Relaxed structures: amorphous Al38Si26Y24Hf12 oxide

A learned potential made each cell by melting and quenching, and DFT then relaxed it at 0 K.

A cell of the glass, with its volume free (Al15Hf4O64Si10Y9), relaxed in r2SCAN+rVV10:
102
Lattice="10.7014 0 0 0 10.7014 0 0 0 10.7014" pbc="T T T"
O 2.595 4.253 0.019
O 5.306 4.672 0.167
Y 1.286 1.551 0.25
Y 7.375 8.268 0.265
O 8.063 3.581 0.578
O 4.123 7.058 0.608
O 0.582 10.327 0.575
O 3.108 10.513 0.71
Si 7.637 2.066 0.826
O 1.095 6.785 0.919
O 7.04 6.199 1.108
O 9.556 8.278 1.135
Al 9.709 10.112 1.2
O 6.137 1.802 1.41
O 6.079 9.51 1.424
O 8.726 1.13 1.648
O 0.926 3.438 1.58
Si 2.479 3.86 1.636
O 3.528 2.613 1.734
Si 10.495 7.091 1.77
Hf 4.944 5.728 1.874
O 9.549 5.802 1.882
Si 2.92 10.6 2.369
O 3.058 5.044 2.615
Al 4.977 2.206 2.711
Al 7.902 6.216 2.676
O 4.426 0.39 2.826
O 1.75 0.888 2.797
O 5.734 3.885 2.922
O 2.75 9.132 3.012
Al 5.816 9.936 3.103
O 9.641 10.063 3.11
O 0.186 7.698 3.243
O 6.07 6.544 3.279
O 8.211 7.834 3.378
Al 8.726 0.879 3.55
O 6.902 0.516 3.666
Si 9.585 8.553 3.747
O 7.976 4.902 3.837
O 9.877 2.177 3.892
Si 6.611 4.131 4.296
O 3.599 6.84 4.371
O 5.268 8.822 4.411
Al 3.455 8.6 4.522
O 5.02 2.122 4.558
Al 2.605 5.277 4.625
O 2.689 3.427 4.668
O 0.822 5.421 4.723
Y 0.991 1.468 4.775
Al 5.369 6.888 4.86
O 7.374 2.94 5.126
Y 9.606 3.956 5.126
Al 6.793 1.267 5.345
O 5.66 4.996 5.287
O 9.93 8.394 5.321
O 8.505 0.495 5.382
Si 3.776 2.579 5.501
Al 0.006 6.736 5.557
O 2.937 1.282 5.998
O 3.245 9.248 6.138
O 9.313 5.869 6.176
O 0.553 10.569 6.258
O 3.24 5.375 6.36
O 0.042 2.722 6.656
O 5.577 6.974 6.651
Hf 9.242 9.902 6.693
O 5.985 0.827 6.827
O 1.206 7.113 6.815
O 4.454 3.174 6.885
O 7.534 8.857 6.872
Al 5.014 5.112 7.027
Y 5.349 9.214 7.34
Hf 2.252 10.535 7.38
Y 7.894 6.767 7.536
Al 4.829 1.703 7.848
Al 2.25 5.718 7.767
O 9.786 8.162 8.04
O 6.514 4.764 8.115
O 8.881 0.456 8.162
Si 0.662 2.806 8.162
Si 0.643 7.838 8.197
O 1.35 4.295 8.257
O 4.045 0.194 8.385
O 1.671 1.544 8.527
O 3.953 5.463 8.702
O 1.389 9.202 8.679
O 3.966 8.342 9.037
O 1.352 6.699 9.152
Si 7.9 0.122 9.346
O 6.531 9.908 9.259
O 6.437 6.999 9.432
O 4.655 2.418 9.452
O 8.968 5.751 9.47
O 10.55 2.828 9.608
Al 4.687 6.894 9.615
Al 4.077 4.011 9.829
O 7.321 1.485 10.01
Hf 7.242 4.971 10.041
Y 0.16 4.915 10.423
O 8.666 10.018 10.493
Y 5.101 0.381 10.602
Y 2.324 8.435 10.685

A cell of the glass, with its volume free (Al13Hf5O61Si9Y9), relaxed in r2SCAN+rVV10:
97
Lattice="10.5226 0 0 0 10.5226 0 0 0 10.5226" pbc="T T T"
Si 4.061 1.389 0.053
O 9.68 3.585 0.192
O 0.036 6.98 0.174
Hf 7.041 0.317 0.262
O 3.695 7.198 0.295
O 8.337 9.095 0.293
O 3.794 2.782 0.798
O 5.196 5.125 0.996
O 4.811 0.287 1.061
O 6.293 7.64 1.082
Si 4.903 6.79 1.245
Hf 10.097 8.688 1.249
Al 8.261 3.76 1.266
O 0.02 0.187 1.37
O 1.145 5.138 1.448
O 1.713 8.271 1.634
O 7.572 2.242 1.704
O 1.086 2.649 2.185
Al 4.414 3.625 2.2
O 7.3 10.407 2.274
O 8.659 4.917 2.418
Si 4.337 0.372 2.631
O 2.724 0.279 2.716
Si 1.448 4.168 2.669
O 4.637 6.854 2.865
O 9.173 8.034 2.892
O 4.79 1.877 3.009
Hf 0.754 0.869 3.09
Al 7.874 1.29 3.139
Y 6.859 8.479 3.106
O 3.008 4.271 3.155
Hf 2.615 8.622 3.317
O 4.723 9.489 3.33
O 5.6 4.096 3.468
O 0.858 9.498 3.843
O 9.466 1.23 3.93
Y 9.277 6.021 4.017
O 0.706 4.474 4.147
Al 5.49 5.758 4.063
O 1.887 6.996 4.152
O 7.012 6.617 4.34
Al 5.423 2.591 4.533
O 6.867 1.512 4.581
O 1.339 1.46 5.128
O 7.577 9.405 5.135
Hf 2.369 5.515 5.297
O 3.967 1.923 5.424
O 4.341 5.699 5.353
Y 9.889 9.48 5.375
O 8.497 4.252 5.537
O 3.018 9.837 5.504
Si 2.729 0.979 5.849
Al 7.17 0.412 5.938
Y 10.268 3.018 5.887
O 5.89 3.408 6.02
O 9.601 7.426 5.97
Y 7.43 7.577 6.498
Si 7.215 4.185 6.554
O 2.718 7.209 6.611
O 8.808 0.613 6.665
Si 2.588 8.796 6.747
O 0.86 4.928 6.783
O 6.656 5.642 6.906
O 5.828 0.456 7.048
O 1.037 9.232 7.018
O 5.453 8.155 7.128
O 3.121 4.407 7.298
O 2.62 1.168 7.452
Y 4.615 6.187 7.635
Y 4.672 2.512 7.655
O 7.495 3.383 7.906
O 9.912 2.764 8.007
Al 5.223 9.631 8.018
O 3.405 9.373 8.077
Si 1.783 4.781 8.187
Al 9.309 1.114 8.262
Y 10.369 7.387 8.261
O 8.286 7.936 8.476
Al 1.861 10.287 8.744
O 0.27 0.511 8.901
O 9.678 5.363 8.942
Al 8.795 3.829 9.025
O 4.988 4.297 8.966
O 1.892 6.235 8.981
O 6.17 6.479 9.449
O 5.26 1.437 9.502
O 1.408 3.864 9.46
O 6.139 9.446 9.517
O 1.311 8.793 9.587
O 8.288 1.268 9.654
Al 7.153 7.991 9.886
Si 5.97 4.968 10.012
O 2.641 0.814 10.061
O 7.376 4.257 10.325
Y 0.688 1.975 10.453
Al 0.185 5.139 10.454
Al 1.961 7.451 10.52

A cell of the glass, with its volume free (Al15Hf4O64Si10Y9), relaxed in r2SCAN+rVV10:
102
Lattice="10.701 0 0 0 10.701 0 0 0 10.701" pbc="T T T"
O 6.706 2.337 0.069
Al 6.111 8.965 0.068
O 3.964 10.664 0.145
Hf 5.09 5.455 0.221
O 4.739 7.722 0.368
O 1.606 8.067 0.381
Hf 4.548 2.049 0.601
O 0.022 3.444 0.589
O 10.108 9.479 0.798
Hf 1.867 4.292 0.982
Al 7.998 6.741 1.012
O 3.04 6.07 1.102
O 8.888 1.584 1.369
O 4.643 3.891 1.486
Y 2.134 10.191 1.526
Si 7.368 2.278 1.552
O 6.484 6.01 1.559
O 0.623 5.721 1.936
O 5.962 9.196 1.874
Al 1.744 7.131 2.099
Al 4.73 7.928 2.199
Si 9.78 8.824 2.233
O 6.251 1.304 2.255
O 3.235 1.364 2.325
O 7.573 3.638 2.329
O 8.86 7.523 2.313
O 0.738 0.978 2.504
O 3.085 8.51 2.546
Al 9.719 0.989 2.879
O 1.691 3.459 2.898
O 0.571 8.499 2.882
O 9.049 10.043 3.101
Si 1.961 1.898 3.163
Y 5.973 4.692 3.34
O 4.82 6.645 3.35
Hf 6.362 10.312 3.565
Y 0.352 4.955 3.925
O 2.008 6.503 3.906
O 9.486 2.162 4.164
O 4.656 10.531 4.327
Al 3.637 6.264 4.535
O 6.925 8.681 4.621
O 1.917 1.585 4.75
O 3.964 4.512 4.745
O 7.474 0.715 4.914
Y 1.783 8.538 4.936
O 7.227 3.413 5.094
O 6.801 5.951 5.091
O 0.146 10.293 5.097
Si 8.231 2.097 5.213
O 9.386 4.854 5.355
Y 8.929 9.136 5.528
O 1.489 4.167 5.691
Si 1.207 0.562 5.835
Si 7.802 4.881 5.755
O 3.64 7.477 5.813
Si 3.094 3.992 6.056
O 0.082 7.702 6.073
Al 6.437 7.753 6.114
O 2.41 10.247 6.231
Y 4.45 0.505 6.343
O 3.624 2.609 6.721
O 8.803 2.166 6.765
O 8.096 7.65 6.781
O 5.906 9.52 6.889
O 0.46 1.311 7.058
Y 10.446 3.75 7.152
O 3.466 5.127 7.167
O 7.716 4.692 7.337
Al 3.928 6.883 7.511
O 5.667 6.983 7.524
O 8.394 10.307 7.468
O 6.266 1.233 7.641
Si 0.246 7.2 7.624
Al 9.588 0.859 7.806
O 1.834 6.852 7.826
Si 6.783 10.41 7.94
O 10.17 5.809 8.041
O 1.728 3.57 8.288
O 3.349 0.751 8.418
Al 2.23 5.253 8.584
Y 7.785 6.584 8.648
Al 3.119 2.515 8.657
Y 6.824 3.145 8.684
O 10.482 8.364 8.658
O 3.402 8.731 9.021
O 9.304 3.425 9.258
O 3.687 6.104 9.327
O 4.677 2.973 9.411
O 9.821 0.821 9.493
O 6.421 10.077 9.478
Si 3.118 10.268 9.463
O 6.42 5.094 9.612
O 1.188 5.331 10.026
O 1.574 10.363 10.017
Al 10.186 4.795 10.12
Al 0.356 9.068 10.114
Al 3.097 7.448 10.331
Al 9.77 2.178 10.525
O 7.395 7.852 10.488
O 8.995 5.896 10.592
O 2.66 2.649 10.663

A cell of the glass, with its volume free (Al13Hf5O63Si10Y9), relaxed in r2SCAN+rVV10:
100
Lattice="10.8513 0 0 0 10.8513 0 0 0 10.8513" pbc="T T T"
O 2.286 0.558 0.216
O 6.122 3.456 0.189
Al 3.035 5.396 0.522
O 4.792 5.866 0.486
Si 5.19 7.533 0.51
Hf 6.352 10.032 0.468
O 0.729 7.592 0.737
O 3.022 3.719 0.843
O 8.411 10.448 0.943
Y 2.062 9.504 1.202
Al 8.792 5.514 1.399
O 3.714 7.9 1.415
O 6.147 8.28 1.657
O 7.078 5.415 1.832
O 9.073 7.229 1.798
O 4.272 1.877 1.964
Si 10.59 7.782 2.006
O 2.483 5.938 2.121
O 10.058 4.554 2.179
Y 5.042 4.031 2.348
O 0.002 9.367 2.335
O 6.047 10.828 2.328
O 9.271 1.948 2.361
O 3.337 10.389 2.729
Si 4.633 0.551 2.848
Si 3.519 7.044 2.798
Y 9.265 10.79 2.943
Si 9.583 3.294 3.128
O 4.846 6.226 3.191
O 0.137 6.978 3.415
Y 6.861 7.187 3.41
Y 1.358 4.782 3.596
O 3.224 3.89 3.898
O 8.382 3.844 4.033
O 2.894 7.924 3.97
O 0.078 3.071 4.082
O 5.673 3.121 4.159
O 8.102 9.58 4.42
O 4.57 0.814 4.474
O 10.809 0.291 4.713
Al 3.894 2.529 4.795
Y 2.543 10.184 4.81
Al 7.2 2.964 4.925
Si 0.23 7.212 5.05
O 2.308 1.601 5.169
O 7.819 1.303 5.307
Al 0.593 1.85 5.256
O 5.82 7.443 5.27
O 1.371 6.119 5.402
O 0.628 8.727 5.411
O 9.616 6.924 5.742
Si 7.877 10.555 5.686
Y 3.42 6.987 6.084
O 4.059 9.399 6.139
Al 10.697 10.117 6.195
Al 5.708 8.68 6.434
O 4.43 2.627 6.467
O 6.535 10.218 6.528
O 7.272 3.59 6.567
O 10.678 2.27 6.78
O 9.092 10.518 6.79
Y 4.773 0.635 7.113
O 4.116 5.276 7.218
O 1.171 10.606 7.167
Si 9.211 7.024 7.348
O 7.719 7.635 7.513
Y 8.581 2.065 7.611
Hf 5.539 3.85 7.635
O 1.439 4.528 7.786
O 2.523 7.688 7.935
O 9.09 5.54 7.997
O 5.16 8.001 7.994
Al 0.634 3.078 8.138
O 10.419 7.798 8.114
O 6.307 2.034 8.364
Al 2.98 4.738 8.479
O 3.528 10.615 8.598
Al 6.515 7.042 8.65
Al 3.661 8.83 8.841
O 6.36 5.268 8.86
O 9.915 3.363 8.977
Hf 1.443 0.085 9.102
O 1.684 2.055 9.105
O 4.022 3.415 9.134
Si 9.59 4.896 9.399
Hf 1.059 7.258 9.385
O 7.534 9.908 9.622
O 2.611 5.911 9.801
O 10.329 10.658 9.754
O 8.274 1.489 9.924
O 2.018 9.029 9.897
O 10.798 5.689 10.042
Al 6.593 2.045 10.122
Si 8.786 10.785 10.212
O 6.579 7.109 10.414
O 4.768 8.843 10.377
O 5.381 0.855 10.616
O 8.43 4.982 10.573
Al 6.554 5.192 10.721
Hf 3.551 2.06 10.761

A cell of the glass, with its volume free (Al15Hf4O64Si10Y9), relaxed in r2SCAN+rVV10:
102
Lattice="10.7993 0 0 0 10.7993 0 0 0 10.7993" pbc="T T T"
Si 1.028 7.549 0.468
O 0.005 6.296 0.667
O 2.494 6.798 0.776
Y 5.087 9.08 0.84
O 6.962 3.885 0.948
Hf 4.962 3.196 0.973
Si 8.395 3.137 1.128
O 3.861 4.865 1.103
O 3.201 2.008 1.154
O 7.591 9.667 1.185
Al 1.002 10.42 1.187
O 0.007 1.185 1.318
O 6.015 7.099 1.587
O 0.943 8.612 1.683
O 9.671 3.904 1.773
O 8.414 6.285 1.853
Si 2.724 5.656 1.951
Al 10.106 5.596 2.14
O 8.186 1.848 2.186
O 1.435 4.781 2.243
Y 1.342 2.598 2.308
O 5.415 1.887 2.369
Al 9.668 0.913 2.566
O 1.863 0.115 2.73
Si 7.129 6.758 2.744
Si 7.918 9.602 2.752
O 4.752 9.926 2.801
O 9.523 9.974 2.931
O 3.364 6.518 3.127
Hf 3.681 0.711 3.37
Al 6.761 1.574 3.424
O 7.502 8.212 3.489
O 10.539 6.356 3.671
O 7.243 10.72 3.687
Y 0.213 8.494 3.828
O 6.76 5.755 3.92
O 10.448 1.633 3.973
O 2.587 2.513 4.086
O 5.369 1.245 4.724
O 7.241 2.753 4.726
Si 3.233 6.839 4.702
O 2.228 8.109 4.898
O 4.908 3.957 5.013
O 0.246 4.205 5.159
O 4.755 7.097 5.243
O 3.569 10.473 5.153
Al 5.671 5.515 5.251
Y 5.722 9.706 5.287
O 0.68 10.18 5.335
Si 0.068 0.865 5.393
O 2.569 5.571 5.408
Si 5.707 2.651 5.508
Al 1.795 3.316 5.472
Al 10.491 5.97 5.515
O 9.949 7.783 5.622
Y 9.193 3.135 5.689
Al 2.281 9.615 5.849
O 9.408 0.896 6.084
O 0.99 1.859 6.218
O 8.942 5.273 6.214
O 7.683 9.868 6.344
Al 8.802 8.533 6.682
O 6.415 5.106 6.834
O 5.713 2.332 7.058
O 2.386 3.773 7.096
O 0.57 6.096 7.146
Al 2.246 5.551 7.167
Si 7.82 5.779 7.283
O 7.703 7.353 7.293
Al 8.657 0.168 7.529
O 5.092 9.311 7.513
O 2.348 9.323 7.557
O 8.429 2.738 7.797
O 3.442 6.645 7.862
O 9.581 9.423 8.045
Al 3.724 8.388 8.166
Al 1.72 3.236 8.642
O 9.999 0.986 8.692
Y 6.396 3.441 8.682
O 8.167 5.22 8.793
O 7.478 0.042 8.88
O 10.75 3.549 8.927
Al 5.939 9.966 8.922
Si 9.519 2.487 8.991
Y 0.913 10.301 9.001
O 2.211 1.669 9.164
Y 10.522 5.993 9.158
O 2.078 4.906 9.298
O 5.442 5.259 9.716
O 1.057 7.841 9.694
Hf 3.65 6.045 9.882
O 4.029 8.008 9.879
O 6.61 8.599 9.909
O 4.856 2.472 9.991
O 9.017 7.475 9.959
Hf 8.636 9.383 10.056
O 4.812 10.683 10.085
Al 3.434 1.064 10.331
O 8.692 2.638 10.399
Y 7.183 6.475 10.524
O 10.395 9.918 10.777
O 2.269 10.476 10.761

A cell of the glass, with its volume free (Al15Hf5O64Si9Y9), relaxed in r2SCAN+rVV10:
102
Lattice="10.9993 0 0 0 10.9993 0 0 0 10.9993" pbc="T T T"
O 2.68 10.217 0.136
O 9.772 2.283 0.328
Al 6.987 3.367 0.466
Si 4.428 4.137 0.485
Y 10.154 4.622 0.567
Si 1.163 10.154 0.584
O 5.438 9.496 0.682
O 0.796 0.787 0.878
O 3.299 5.102 1.049
Al 3.915 6.732 1.043
O 8.098 0.344 1.408
O 5.657 6.813 1.386
O 5.66 3.842 1.547
Si 8.943 1.7 1.624
O 8.69 6.025 1.609
O 0.852 9.183 1.795
O 7.965 2.975 1.919
O 0.496 3.526 2.144
O 3.467 7.932 2.232
Al 0.56 1.746 2.379
O 7.554 8.482 2.543
Hf 5.562 8.645 2.497
Al 1.76 8.014 2.635
O 1.038 6.419 2.839
O 9.896 1.291 2.86
Al 8.582 7.142 3.011
O 6.162 10.456 3.195
Al 1.1 4.713 3.32
Y 6.904 4.424 3.432
Y 8.459 10.339 3.534
O 1.438 0.956 3.616
O 9.863 8.113 3.735
O 3.871 1.98 3.95
O 4.9 5.296 4.078
O 2.388 4.146 4.233
O 7.675 6.237 4.219
O 1.703 8.429 4.336
O 3.635 10.514 4.383
Hf 5.536 0.799 4.451
Si 2.732 0.904 4.492
O 10.759 5.096 4.512
O 4.925 8.086 4.506
O 7.515 1.074 4.716
Al 4.009 3.736 4.706
O 5.818 2.952 4.93
Hf 0.204 7.133 4.908
O 8.375 3.732 5.04
Si 4.776 6.539 5.148
Al 3.24 8.787 5.123
Al 10.049 3.867 5.544
O 3.238 6.813 5.646
O 10.918 2.402 5.791
Al 7.322 2.589 5.909
O 8.459 9.804 5.921
O 2.64 1.277 6.096
O 9.472 7.303 6.154
O 5.637 0.012 6.303
O 3.778 4.287 6.383
O 5.74 6.255 6.409
O 0.09 9.257 6.367
Y 7.88 5.837 6.452
Si 9.571 8.837 6.646
O 0.878 6.316 6.745
O 2.797 9.505 6.652
Al 2.519 5.533 6.782
Al 7.328 10.824 6.879
O 7.815 1.467 7.215
Hf 1.15 2.205 7.228
O 9.722 4.546 7.19
O 7.05 3.874 7.346
Al 1.306 9.546 7.619
Y 3.954 0.022 7.676
O 1.552 4.134 7.665
Y 5.105 4.604 8.004
Al 0.149 5.228 8.038
O 1.284 0.268 8.249
O 9.343 8.811 8.243
O 3.398 6.252 8.264
O 6.989 9.77 8.311
O 4.513 2.319 8.425
O 7.431 6.926 8.533
O 10.763 2.384 8.703
Y 8.591 2.881 8.717
O 1.633 8.229 8.718
Si 7.868 8.465 8.828
O 4.15 9.006 8.819
Si 3.115 7.688 8.979
O 8.81 0.644 9.561
O 10.752 5.327 9.719
O 4.803 0.229 9.869
Si 4.862 1.855 9.921
Hf 10.692 0.81 9.966
O 5.326 4.809 10.271
O 6.455 2.076 10.386
O 7.825 8.565 10.445
O 0.104 9.919 10.378
O 8.062 4.349 10.501
O 3.5 7.588 10.587
Al 4.115 9.542 10.552
Y 7.091 10.679 10.587
Y 7.228 6.461 10.913
O 3.922 2.651 10.998
